Relaxed structures from a DFT study of an adlayer of CH3C on N-terminated ε-TaN(10-11)

They can include metastable forms and reference structures, such as a clean host or a free molecule. Learned potentials proposed many of the starting structures, and made any amorphous part.

A slab (C20H30N48Ta48), relaxed in rev-vdW-DF2 with the first 56 atoms held:
146
Lattice="10.7408 0 0 0 10.4199 0 0 0 25" pbc="T T F"
N 3.712 1.023 6
N 9.083 3.628 6
N 3.712 6.233 6
N 9.083 8.838 6
Ta 5.541 0 6.553
Ta 0.17 2.605 6.553
Ta 5.541 5.21 6.553
Ta 0.17 7.815 6.553
Ta 2.224 0 6.961
N 7.594 0.559 6.961
Ta 7.594 2.605 6.961
N 2.224 3.164 6.961
Ta 2.224 5.21 6.961
N 7.594 5.769 6.961
Ta 7.594 7.815 6.961
N 2.224 8.374 6.961
Ta 9.648 0 7.369
Ta 4.277 2.605 7.369
Ta 9.648 5.21 7.369
Ta 4.277 7.815 7.369
N 0.735 1.023 7.922
N 6.106 3.628 7.922
N 0.735 6.233 7.922
N 6.106 8.838 7.922
N 5.292 1.023 8.447
N 10.662 3.628 8.447
N 5.292 6.233 8.447
N 10.662 8.838 8.447
Ta 7.12 0 9
Ta 1.75 2.605 9
Ta 7.12 5.21 9
Ta 1.75 7.815 9
Ta 3.803 0 9.408
N 9.174 0.559 9.408
Ta 9.174 2.605 9.408
N 3.803 3.164 9.408
Ta 3.803 5.21 9.408
N 9.174 5.769 9.408
Ta 9.174 7.815 9.408
N 3.803 8.374 9.408
Ta 0.486 0 9.816
Ta 5.857 2.605 9.816
Ta 0.486 5.21 9.816
Ta 5.857 7.815 9.816
N 2.315 1.023 10.369
N 7.685 3.628 10.369
N 2.315 6.233 10.369
N 7.685 8.838 10.369
N 6.872 1.023 10.894
N 1.501 3.628 10.894
N 6.872 6.233 10.894
N 1.501 8.838 10.894
Ta 8.7 0 11.447
Ta 3.33 2.605 11.447
Ta 8.7 5.21 11.447
Ta 3.33 7.815 11.447
N 0.011 0.565 11.843
N 5.393 3.184 11.845
Ta 0.005 2.6 11.868
Ta 5.375 5.218 11.876
N 0.013 5.758 11.867
Ta 0.014 7.799 11.867
N 5.39 8.378 11.883
Ta 5.396 10.416 11.885
Ta 2.066 0.019 12.239
Ta 7.441 2.616 12.257
Ta 2.073 5.217 12.269
Ta 7.433 7.846 12.263
N 3.907 1.032 12.818
N 9.281 3.627 12.833
N 9.278 8.837 12.809
N 3.902 6.238 12.864
N 3.06 8.842 13.233
N 8.392 1.004 13.308
N 3.025 3.618 13.287
N 8.428 6.249 13.25
Ta 4.917 2.612 13.912
Ta 10.268 5.171 14
Ta 4.916 7.815 13.961
Ta 10.329 10.338 13.958
N 1.63 0.545 14.272
N 6.974 3.269 14.309
N 1.619 5.763 14.311
Ta 1.629 7.825 14.33
Ta 1.524 2.56 14.363
Ta 7.003 5.331 14.38
N 6.993 8.344 14.362
Ta 7 0.078 14.623
Ta 9.019 7.725 14.705
Ta 3.669 10.334 14.653
Ta 9.038 2.381 14.754
Ta 3.525 5.05 14.782
C 6.743 2.24 15.314
N 10.674 3.739 15.295
N 5.335 6.168 15.297
N 0.08 8.863 15.3
C 9.028 0.314 15.606
C 3.442 2.878 15.587
C 8.673 5.714 15.649
C 3.318 8.387 15.586
N 5.165 10.381 16.004
C 0.11 2.632 16.103
C 10.468 7.928 16.223
C 6.769 2.795 16.724
C 5.007 5.979 16.695
C 6.235 10.255 16.661
H 6.268 3.779 16.796
C 3.795 5.399 16.908
C 3.425 2.356 17.009
C 9.317 0.105 17.075
H 3.045 1.316 17.05
H 7.802 2.927 17.115
C 9.022 5.469 17.103
C 3.414 8.415 17.095
H 10.105 5.366 17.242
H 10.398 0.129 17.279
H 6.691 7.161 17.303
H 6.287 2.114 17.432
H 4.452 8.373 17.445
H 4.416 2.334 17.487
H 8.563 4.563 17.529
H 2.991 9.356 17.497
H 8.932 9.565 17.451
C 0.19 2.773 17.606
H 2.866 7.599 17.575
C 0.28 7.827 17.61
H 8.856 0.886 17.702
H 2.761 2.935 17.656
H 8.695 6.301 17.744
C 5.991 6.43 17.733
H 0.883 6.917 17.758
H 0.756 3.679 17.874
H 0.899 8.699 17.859
H 0.695 1.907 18.055
H 9.944 2.861 18.094
H 6.582 5.587 18.124
C 6.336 10.108 18.151
H 2.223 4.941 18.343
C 3.288 5.212 18.308
H 10.197 7.768 18.34
H 6.791 9.137 18.4
H 6.997 0.449 18.587
H 5.469 6.873 18.595
H 5.345 10.17 18.627
H 3.841 4.425 18.85
H 3.407 6.133 18.907

A slab (C20H30N48Ta48), relaxed in rev-vdW-DF2 with the first 56 atoms held:
146
Lattice="10.7408 0 0 0 10.4199 0 0 0 25" pbc="T T F"
N 3.712 1.023 6
N 9.083 3.628 6
N 3.712 6.233 6
N 9.083 8.838 6
Ta 5.541 0 6.553
Ta 0.17 2.605 6.553
Ta 5.541 5.21 6.553
Ta 0.17 7.815 6.553
Ta 2.224 0 6.961
N 7.594 0.559 6.961
Ta 7.594 2.605 6.961
N 2.224 3.164 6.961
Ta 2.224 5.21 6.961
N 7.594 5.769 6.961
Ta 7.594 7.815 6.961
N 2.224 8.374 6.961
Ta 9.648 0 7.369
Ta 4.277 2.605 7.369
Ta 9.648 5.21 7.369
Ta 4.277 7.815 7.369
N 0.735 1.023 7.922
N 6.106 3.628 7.922
N 0.735 6.233 7.922
N 6.106 8.838 7.922
N 5.292 1.023 8.447
N 10.662 3.628 8.447
N 5.292 6.233 8.447
N 10.662 8.838 8.447
Ta 7.12 0 9
Ta 1.75 2.605 9
Ta 7.12 5.21 9
Ta 1.75 7.815 9
Ta 3.803 0 9.408
N 9.174 0.559 9.408
Ta 9.174 2.605 9.408
N 3.803 3.164 9.408
Ta 3.803 5.21 9.408
N 9.174 5.769 9.408
Ta 9.174 7.815 9.408
N 3.803 8.374 9.408
Ta 0.486 0 9.816
Ta 5.857 2.605 9.816
Ta 0.486 5.21 9.816
Ta 5.857 7.815 9.816
N 2.315 1.023 10.369
N 7.685 3.628 10.369
N 2.315 6.233 10.369
N 7.685 8.838 10.369
N 6.872 1.023 10.894
N 1.501 3.628 10.894
N 6.872 6.233 10.894
N 1.501 8.838 10.894
Ta 8.7 0 11.447
Ta 3.33 2.605 11.447
Ta 8.7 5.21 11.447
Ta 3.33 7.815 11.447
N 0.011 0.556 11.835
N 5.404 3.18 11.829
Ta 0.011 2.587 11.86
Ta 5.356 5.228 11.899
N 0.006 5.763 11.896
Ta 0.018 7.8 11.855
N 5.39 8.376 11.866
Ta 5.4 10.416 11.886
Ta 2.063 0.026 12.235
Ta 7.458 2.614 12.24
Ta 2.046 5.201 12.293
Ta 7.43 7.823 12.255
N 3.921 1.05 12.807
N 9.271 3.594 12.795
N 9.279 8.805 12.81
N 3.85 6.255 12.913
N 3.132 8.897 13.226
N 8.395 0.975 13.29
N 3.051 3.619 13.31
N 8.423 6.248 13.27
Ta 5 2.615 13.91
Ta 10.323 10.316 13.918
Ta 10.114 5.081 14.032
Ta 4.909 7.847 13.973
N 1.594 0.499 14.286
N 7.025 3.273 14.267
N 1.335 5.794 14.287
Ta 1.504 2.527 14.392
Ta 6.901 5.348 14.384
Ta 1.796 7.88 14.375
N 6.978 8.365 14.356
Ta 6.977 0.065 14.572
Ta 3.659 0.081 14.687
Ta 8.918 7.77 14.719
Ta 9.023 2.303 14.774
Ta 3.777 4.923 14.808
C 6.822 2.215 15.255
N 5.277 6.353 15.289
N 0.105 8.69 15.319
N 10.635 3.704 15.35
C 2.121 6.107 15.441
C 3.478 2.522 15.543
C 9.085 0.276 15.611
C 3.502 8.559 15.586
C 8.738 5.82 15.659
N 5.216 0.027 15.995
C 0.153 2.568 16.111
C 5.556 5.281 16.142
C 10.292 8.087 16.357
C 6.268 10.228 16.64
C 7.146 2.667 16.653
H 2.985 4.561 16.739
C 2.131 5.332 16.7
H 8.265 2.72 16.845
H 6.783 3.679 16.827
H 1.233 4.72 16.814
C 3.534 2.17 17.029
C 9.32 0.046 17.085
C 8.87 5.564 17.148
C 3.745 8.325 17.055
H 3.074 1.185 17.258
H 4.811 8.181 17.277
H 10.394 10.387 17.311
H 6.793 1.97 17.419
H 4.563 2.135 17.424
H 9.892 5.269 17.434
H 3.23 7.431 17.427
H 8.217 4.756 17.501
H 8.837 9.55 17.45
C 0.183 2.61 17.625
C 5.515 5.479 17.644
H 2.308 5.946 17.592
H 8.93 0.86 17.717
H 2.97 2.883 17.655
H 8.605 6.451 17.749
C 0.22 7.85 17.664
H 1.164 8.407 17.744
H 3.39 9.166 17.68
H 0.412 6.782 17.828
H 0.553 1.658 18.025
H 0.861 3.391 18.004
H 4.537 5.828 18.009
H 6.259 6.236 17.951
H 9.94 2.808 18.09
C 6.382 9.983 18.119
H 5.744 4.549 18.184
H 6.757 8.961 18.295
H 10.285 8.153 18.48
H 7.107 0.239 18.591
H 5.407 10.092 18.615

A slab (C20H30N48Ta48), relaxed in rev-vdW-DF2 with the first 56 atoms held:
146
Lattice="10.7408 0 0 0 10.4199 0 0 0 25" pbc="T T F"
N 3.712 1.023 6
N 9.083 3.628 6
N 3.712 6.233 6
N 9.083 8.838 6
Ta 5.541 0 6.553
Ta 0.17 2.605 6.553
Ta 5.541 5.21 6.553
Ta 0.17 7.815 6.553
Ta 2.224 0 6.961
N 7.594 0.559 6.961
Ta 7.594 2.605 6.961
N 2.224 3.164 6.961
Ta 2.224 5.21 6.961
N 7.594 5.769 6.961
Ta 7.594 7.815 6.961
N 2.224 8.374 6.961
Ta 9.648 0 7.369
Ta 4.277 2.605 7.369
Ta 9.648 5.21 7.369
Ta 4.277 7.815 7.369
N 0.735 1.023 7.922
N 6.106 3.628 7.922
N 0.735 6.233 7.922
N 6.106 8.838 7.922
N 5.292 1.023 8.447
N 10.662 3.628 8.447
N 5.292 6.233 8.447
N 10.662 8.838 8.447
Ta 7.12 0 9
Ta 1.75 2.605 9
Ta 7.12 5.21 9
Ta 1.75 7.815 9
Ta 3.803 0 9.408
N 9.174 0.559 9.408
Ta 9.174 2.605 9.408
N 3.803 3.164 9.408
Ta 3.803 5.21 9.408
N 9.174 5.769 9.408
Ta 9.174 7.815 9.408
N 3.803 8.374 9.408
Ta 0.486 0 9.816
Ta 5.857 2.605 9.816
Ta 0.486 5.21 9.816
Ta 5.857 7.815 9.816
N 2.315 1.023 10.369
N 7.685 3.628 10.369
N 2.315 6.233 10.369
N 7.685 8.838 10.369
N 6.872 1.023 10.894
N 1.501 3.628 10.894
N 6.872 6.233 10.894
N 1.501 8.838 10.894
Ta 8.7 0 11.447
Ta 3.33 2.605 11.447
Ta 8.7 5.21 11.447
Ta 3.33 7.815 11.447
N 0.012 0.576 11.845
N 5.381 3.177 11.833
Ta 5.394 0.005 11.886
Ta 0.024 2.605 11.892
Ta 5.374 5.211 11.867
N 0.016 5.76 11.874
Ta 0.01 7.804 11.855
N 5.396 8.387 11.868
Ta 7.443 7.818 12.246
Ta 2.05 0.013 12.256
Ta 7.416 2.614 12.26
Ta 2.065 5.212 12.282
N 3.895 1.016 12.824
N 9.27 3.616 12.839
N 3.898 6.27 12.784
N 9.266 8.821 12.793
N 3.059 8.841 13.227
N 8.38 0.989 13.297
N 8.429 6.206 13.256
N 3.084 3.642 13.386
Ta 10.261 5.169 13.949
Ta 4.918 7.826 13.918
Ta 10.283 10.342 13.933
Ta 4.896 2.494 14.004
N 1.572 0.502 14.282
N 1.542 5.806 14.284
Ta 1.63 7.817 14.299
N 7.003 8.321 14.299
Ta 1.679 2.531 14.373
N 6.941 3.205 14.357
Ta 6.922 5.288 14.373
Ta 7.047 0.025 14.609
Ta 8.963 2.477 14.72
Ta 8.954 7.714 14.671
Ta 3.64 10.25 14.744
Ta 3.563 5.25 14.809
N 5.347 6.398 15.313
N 0.025 8.733 15.329
C 6.742 2.147 15.367
N 0.068 3.452 15.367
C 3.623 1.887 15.475
C 8.809 5.73 15.609
C 3.233 8.242 15.634
C 9.27 0.527 15.656
N 5.311 10.077 15.961
C 5.785 5.51 16.212
C 10.05 3.069 16.424
C 10.187 8.116 16.37
C 3.212 4.532 16.543
C 6.381 9.948 16.614
H 2.887 0.156 16.658
C 3.172 1.274 16.752
C 6.506 2.595 16.8
H 5.535 3.097 16.913
C 9.46 0.252 17.111
H 2.212 1.669 17.133
C 8.931 5.556 17.105
C 3.457 8.003 17.109
H 7.292 3.278 17.153
H 4.53 7.993 17.336
H 9.191 9.623 17.335
H 10.516 0.363 17.419
H 9.975 5.459 17.426
H 6.518 1.719 17.459
H 8.396 4.672 17.479
H 0.829 6.883 17.468
H 3.027 7.054 17.468
H 3.922 1.288 17.562
H 8.521 6.424 17.647
C 0.207 7.786 17.612
C 5.805 5.745 17.689
H 3.022 8.812 17.724
H 8.844 0.886 17.768
C 10.55 2.999 17.82
H 6.527 6.556 17.875
H 0.885 8.611 17.874
H 0.533 2.176 17.953
C 3.115 4.168 17.965
H 0.331 3.929 18.087
H 4.843 6.059 18.103
C 6.543 9.606 18.063
H 2.357 3.398 18.165
H 6.159 4.861 18.233
H 7.139 8.683 18.158
H 4.068 3.759 18.355
H 9.731 2.829 18.531
H 10.274 7.587 18.456
H 2.852 5.035 18.605
H 5.573 9.464 18.563
H 7.109 10.386 18.592

A slab (C24H36N48Ta48), relaxed in rev-vdW-DF2 with the first 56 atoms held:
156
Lattice="10.7408 0 0 0 10.4199 0 0 0 25" pbc="T T F"
N 3.712 1.023 6
N 9.083 3.628 6
N 3.712 6.233 6
N 9.083 8.838 6
Ta 5.541 0 6.553
Ta 0.17 2.605 6.553
Ta 5.541 5.21 6.553
Ta 0.17 7.815 6.553
Ta 2.224 0 6.961
N 7.594 0.559 6.961
Ta 7.594 2.605 6.961
N 2.224 3.164 6.961
Ta 2.224 5.21 6.961
N 7.594 5.769 6.961
Ta 7.594 7.815 6.961
N 2.224 8.374 6.961
Ta 9.648 0 7.369
Ta 4.277 2.605 7.369
Ta 9.648 5.21 7.369
Ta 4.277 7.815 7.369
N 0.735 1.023 7.922
N 6.106 3.628 7.922
N 0.735 6.233 7.922
N 6.106 8.838 7.922
N 5.292 1.023 8.447
N 10.662 3.628 8.447
N 5.292 6.233 8.447
N 10.662 8.838 8.447
Ta 7.12 0 9
Ta 1.75 2.605 9
Ta 7.12 5.21 9
Ta 1.75 7.815 9
Ta 3.803 0 9.408
N 9.174 0.559 9.408
Ta 9.174 2.605 9.408
N 3.803 3.164 9.408
Ta 3.803 5.21 9.408
N 9.174 5.769 9.408
Ta 9.174 7.815 9.408
N 3.803 8.374 9.408
Ta 0.486 0 9.816
Ta 5.857 2.605 9.816
Ta 0.486 5.21 9.816
Ta 5.857 7.815 9.816
N 2.315 1.023 10.369
N 7.685 3.628 10.369
N 2.315 6.233 10.369
N 7.685 8.838 10.369
N 6.872 1.023 10.894
N 1.501 3.628 10.894
N 6.872 6.233 10.894
N 1.501 8.838 10.894
Ta 8.7 0 11.447
Ta 3.33 2.605 11.447
Ta 8.7 5.21 11.447
Ta 3.33 7.815 11.447
N 0.024 0.569 11.822
N 0.029 5.778 11.816
N 5.395 8.377 11.83
Ta 0.013 2.598 11.868
N 5.383 3.145 11.867
Ta 5.394 5.183 11.892
Ta 0.011 7.81 11.878
Ta 5.386 10.409 11.877
Ta 2.052 0.001 12.247
Ta 7.439 7.826 12.248
Ta 7.426 2.59 12.293
Ta 2.08 5.226 12.254
N 3.872 0.982 12.832
N 9.275 3.641 12.815
N 3.923 6.221 12.828
N 9.272 8.839 12.837
N 3.028 8.806 13.227
N 8.454 1.055 13.301
N 3.055 3.655 13.26
N 8.42 6.245 13.257
Ta 10.317 5.197 13.892
Ta 4.944 7.763 13.918
Ta 10.282 10.37 13.948
Ta 4.822 2.493 13.977
N 6.97 8.387 14.336
N 1.629 0.568 14.391
Ta 1.587 2.733 14.406
Ta 6.975 5.25 14.403
N 1.592 5.791 14.361
Ta 1.54 7.902 14.396
Ta 6.926 0.118 14.452
N 6.917 3.056 14.459
Ta 9.2 2.559 14.73
Ta 9.084 7.685 14.707
Ta 3.688 10.113 14.687
Ta 3.674 5.072 14.779
N 5.195 0.992 15.259
C 1.358 4.739 15.311
C 6.865 7.289 15.279
C 1.452 9.889 15.32
C 7.334 2.136 15.543
C 8.97 5.01 15.507
C 3.55 7.661 15.516
C 3.502 2.968 15.569
C 9.04 10.12 15.568
N 5.607 5.136 15.922
N 0.171 7.666 15.941
N 0.278 2.457 15.976
C 5.311 10.316 16.123
C 6.593 7.641 16.72
C 9.928 7.721 16.732
C 10.051 2.517 16.777
C 1.345 5.078 16.792
C 4.662 5.124 16.753
C 1.461 10.221 16.799
C 6.819 2.535 16.893
H 5.525 7.757 16.902
H 0.94 0.735 17.009
H 5.791 2.2 17.036
C 3.378 2.55 17.009
H 6.806 3.623 16.978
C 8.884 5.043 17.012
H 0.781 5.987 16.989
C 3.296 7.723 17.017
H 7.07 8.583 16.987
H 3.288 1.465 17.102
C 8.929 10.26 17.056
H 2.349 5.232 17.196
H 2.48 10.344 17.203
H 8.437 0.787 17.294
H 8.322 5.922 17.348
H 2.265 7.474 17.297
H 0.909 4.251 17.351
H 6.95 6.854 17.393
H 3.466 8.741 17.388
H 1.027 9.398 17.371
H 2.487 2.969 17.501
H 8.372 4.186 17.452
H 9.864 5.097 17.492
H 4.238 2.831 17.628
H 3.944 7.082 17.621
H 8.328 9.492 17.559
H 9.901 10.273 17.567
C 5.408 10.359 17.642
H 7.411 2.13 17.721
H 6.406 0.226 18.003
H 4.685 0.62 18.119
H 5.215 9.361 18.052
C 9.97 7.663 18.236
C 10.123 2.464 18.279
C 4.821 5.049 18.252
H 5.469 4.204 18.531
H 0.071 1.669 18.604
H 5.321 5.959 18.619
H 10.578 6.81 18.575
H 10.435 8.571 18.646
H 9.144 2.294 18.742
H 10.514 3.413 18.677
H 8.965 7.576 18.67
H 3.858 4.947 18.769

A slab (C24H36N48Ta48), relaxed in rev-vdW-DF2 with the first 56 atoms held:
156
Lattice="10.7408 0 0 0 10.4199 0 0 0 25" pbc="T T F"
N 3.712 1.023 6
N 9.083 3.628 6
N 3.712 6.233 6
N 9.083 8.838 6
Ta 5.541 0 6.553
Ta 0.17 2.605 6.553
Ta 5.541 5.21 6.553
Ta 0.17 7.815 6.553
Ta 2.224 0 6.961
N 7.594 0.559 6.961
Ta 7.594 2.605 6.961
N 2.224 3.164 6.961
Ta 2.224 5.21 6.961
N 7.594 5.769 6.961
Ta 7.594 7.815 6.961
N 2.224 8.374 6.961
Ta 9.648 0 7.369
Ta 4.277 2.605 7.369
Ta 9.648 5.21 7.369
Ta 4.277 7.815 7.369
N 0.735 1.023 7.922
N 6.106 3.628 7.922
N 0.735 6.233 7.922
N 6.106 8.838 7.922
N 5.292 1.023 8.447
N 10.662 3.628 8.447
N 5.292 6.233 8.447
N 10.662 8.838 8.447
Ta 7.12 0 9
Ta 1.75 2.605 9
Ta 7.12 5.21 9
Ta 1.75 7.815 9
Ta 3.803 0 9.408
N 9.174 0.559 9.408
Ta 9.174 2.605 9.408
N 3.803 3.164 9.408
Ta 3.803 5.21 9.408
N 9.174 5.769 9.408
Ta 9.174 7.815 9.408
N 3.803 8.374 9.408
Ta 0.486 0 9.816
Ta 5.857 2.605 9.816
Ta 0.486 5.21 9.816
Ta 5.857 7.815 9.816
N 2.315 1.023 10.369
N 7.685 3.628 10.369
N 2.315 6.233 10.369
N 7.685 8.838 10.369
N 6.872 1.023 10.894
N 1.501 3.628 10.894
N 6.872 6.233 10.894
N 1.501 8.838 10.894
Ta 8.7 0 11.447
Ta 3.33 2.605 11.447
Ta 8.7 5.21 11.447
Ta 3.33 7.815 11.447
N 0.025 0.562 11.827
N 5.396 3.167 11.827
N 0.025 5.772 11.827
N 5.396 8.377 11.827
Ta 0.02 2.595 11.886
Ta 5.39 5.2 11.886
Ta 0.02 7.805 11.886
Ta 5.39 10.41 11.886
Ta 2.065 0.002 12.258
Ta 7.436 2.607 12.259
Ta 2.065 5.212 12.258
Ta 7.436 7.817 12.259
N 3.9 1.014 12.839
N 9.27 3.619 12.84
N 3.9 6.224 12.839
N 9.27 8.829 12.84
N 8.424 1.03 13.263
N 3.055 3.635 13.262
N 8.425 6.239 13.263
N 3.055 8.845 13.262
Ta 4.919 2.566 13.914
Ta 10.288 5.172 13.915
Ta 4.919 7.776 13.914
Ta 10.288 10.382 13.915
Ta 6.95 0.088 14.399
N 1.592 0.556 14.385
Ta 1.582 2.693 14.399
N 6.964 3.161 14.387
Ta 6.95 5.298 14.399
N 1.592 5.766 14.385
Ta 1.582 7.903 14.399
N 6.964 8.371 14.387
Ta 9.106 2.427 14.708
Ta 3.733 5.032 14.708
Ta 9.106 7.638 14.708
Ta 3.733 10.242 14.708
C 6.849 2.078 15.327
C 1.48 4.683 15.326
C 6.849 7.288 15.327
C 1.48 9.893 15.326
C 3.601 2.447 15.532
C 8.97 5.054 15.533
C 3.601 7.657 15.532
C 8.97 10.264 15.534
N 0.188 2.472 15.923
N 5.553 5.075 15.924
N 0.188 7.682 15.923
N 5.553 10.285 15.924
C 9.959 2.457 16.733
C 4.583 5.058 16.733
C 9.96 7.667 16.733
C 4.583 10.268 16.733
C 6.617 2.425 16.782
C 1.239 5.034 16.778
C 6.617 7.635 16.782
C 1.239 10.244 16.778
H 1.119 0.9 16.895
H 6.444 3.494 16.895
H 1.119 6.11 16.895
H 6.44 8.703 16.895
C 3.316 2.393 17.017
C 8.671 5.003 17.017
C 3.317 7.604 17.017
C 8.67 10.213 17.017
H 0.336 4.546 17.14
H 0.336 9.755 17.139
H 5.75 1.89 17.164
H 5.754 7.096 17.165
H 7.875 0.484 17.316
H 2.963 1.411 17.337
H 2.528 3.09 17.324
H 8.322 4.018 17.336
H 7.875 5.694 17.316
H 2.964 6.621 17.337
H 2.531 8.301 17.325
H 8.321 9.228 17.336
H 7.466 2.161 17.42
H 2.059 4.72 17.431
H 7.468 7.374 17.419
H 2.059 9.93 17.432
H 9.543 0.022 17.645
H 4.197 2.615 17.635
H 9.543 5.232 17.645
H 4.199 7.824 17.634
C 10.063 2.396 18.233
C 4.681 4.994 18.234
C 10.063 7.606 18.233
C 4.681 10.204 18.234
H 0.058 1.636 18.539
H 5.427 4.244 18.542
H 0.058 6.846 18.539
H 5.425 9.453 18.542
H 5.019 0.752 18.634
H 10.416 3.361 18.628
H 5.017 5.963 18.634
H 10.418 8.571 18.628
H 9.1 2.173 18.712
H 3.719 4.755 18.706
H 9.1 7.383 18.712
H 3.719 9.968 18.706

A slab (C24H36N48Ta48), relaxed in rev-vdW-DF2 with the first 56 atoms held:
156
Lattice="10.7408 0 0 0 10.4199 0 0 0 25" pbc="T T F"
N 3.712 1.023 6
N 9.083 3.628 6
N 3.712 6.233 6
N 9.083 8.838 6
Ta 5.541 0 6.553
Ta 0.17 2.605 6.553
Ta 5.541 5.21 6.553
Ta 0.17 7.815 6.553
Ta 2.224 0 6.961
N 7.594 0.559 6.961
Ta 7.594 2.605 6.961
N 2.224 3.164 6.961
Ta 2.224 5.21 6.961
N 7.594 5.769 6.961
Ta 7.594 7.815 6.961
N 2.224 8.374 6.961
Ta 9.648 0 7.369
Ta 4.277 2.605 7.369
Ta 9.648 5.21 7.369
Ta 4.277 7.815 7.369
N 0.735 1.023 7.922
N 6.106 3.628 7.922
N 0.735 6.233 7.922
N 6.106 8.838 7.922
N 5.292 1.023 8.447
N 10.662 3.628 8.447
N 5.292 6.233 8.447
N 10.662 8.838 8.447
Ta 7.12 0 9
Ta 1.75 2.605 9
Ta 7.12 5.21 9
Ta 1.75 7.815 9
Ta 3.803 0 9.408
N 9.174 0.559 9.408
Ta 9.174 2.605 9.408
N 3.803 3.164 9.408
Ta 3.803 5.21 9.408
N 9.174 5.769 9.408
Ta 9.174 7.815 9.408
N 3.803 8.374 9.408
Ta 0.486 0 9.816
Ta 5.857 2.605 9.816
Ta 0.486 5.21 9.816
Ta 5.857 7.815 9.816
N 2.315 1.023 10.369
N 7.685 3.628 10.369
N 2.315 6.233 10.369
N 7.685 8.838 10.369
N 6.872 1.023 10.894
N 1.501 3.628 10.894
N 6.872 6.233 10.894
N 1.501 8.838 10.894
Ta 8.7 0 11.447
Ta 3.33 2.605 11.447
Ta 8.7 5.21 11.447
Ta 3.33 7.815 11.447
N 0.033 0.564 11.834
N 5.38 3.161 11.824
N 0.031 5.778 11.824
N 5.395 8.386 11.824
Ta 0.019 2.601 11.898
Ta 5.413 5.195 11.929
Ta 0.022 7.808 11.887
Ta 5.38 10.417 11.881
Ta 2.066 0.007 12.254
Ta 7.407 2.608 12.255
Ta 2.073 5.221 12.273
Ta 7.45 7.829 12.26
N 3.869 1.017 12.821
N 9.241 3.634 12.836
N 9.29 8.845 12.846
N 3.925 6.232 12.866
N 8.508 1.041 13.188
N 2.984 3.631 13.308
N 8.44 6.242 13.277
N 3.063 8.861 13.263
Ta 10.327 0.016 13.893
Ta 4.837 2.556 13.888
Ta 10.329 5.194 13.914
Ta 4.951 7.806 13.915
Ta 6.969 0.171 14.324
N 1.606 0.59 14.434
N 1.625 5.816 14.405
Ta 1.591 7.945 14.393
N 7.008 8.441 14.358
N 6.798 2.444 14.494
Ta 1.588 2.73 14.619
Ta 7.033 5.331 14.601
Ta 8.986 2.513 14.662
Ta 3.732 5.053 14.747
Ta 9.101 7.633 14.7
Ta 3.746 10.273 14.717
C 6.855 7.381 15.323
C 1.458 9.899 15.323
C 1.474 4.776 15.386
C 8.866 0.323 15.517
C 3.606 7.788 15.532
C 3.689 2.503 15.593
C 7.221 3.338 15.579
C 9.06 5.28 15.58
N 5.632 0.041 15.879
N 0.143 7.791 15.916
N 10.483 2.555 15.987
N 5.519 5.256 16
C 0.778 2.496 16.697
C 9.923 7.825 16.738
C 4.686 10.355 16.713
C 1.267 5.196 16.822
C 4.534 5.21 16.787
C 6.75 7.777 16.783
C 1.25 10.166 16.792
H 6.363 1.928 16.933
H 1.111 6.272 16.889
H 0.265 0.165 17
C 8.749 0.231 17.03
C 6.906 2.878 16.984
C 3.388 7.75 17.024
H 7.247 8.734 16.972
C 3.653 2.489 17.094
C 8.93 5.063 17.072
H 5.71 7.877 17.087
H 2.011 0.428 17.18
H 0.391 4.712 17.246
H 2.617 7.037 17.33
H 7.726 0.419 17.384
H 9.251 4.057 17.372
H 7.214 7.018 17.424
H 3.049 8.724 17.386
H 1.329 9.235 17.352
H 9.028 9.668 17.415
H 9.386 0.969 17.543
H 3.102 1.635 17.5
H 3.13 3.37 17.479
H 6.301 3.605 17.534
H 2.119 4.929 17.456
H 7.906 5.196 17.455
H 4.647 2.472 17.554
H 7.807 2.7 17.588
H 9.557 5.76 17.631
H 4.272 7.506 17.623
C 0.74 2.484 18.214
C 10.057 7.828 18.246
C 4.841 10.283 18.206
C 4.603 5.262 18.297
H 5.342 9.344 18.488
H 5.479 0.688 18.561
H 1.078 1.52 18.616
H 10.455 2.663 18.576
H 1.398 3.251 18.641
H 5.431 5.911 18.625
H 0.061 7.086 18.581
H 10.418 8.807 18.592
H 4.788 4.261 18.712
H 3.669 5.629 18.742
H 9.098 7.627 18.74
H 3.876 10.33 18.728
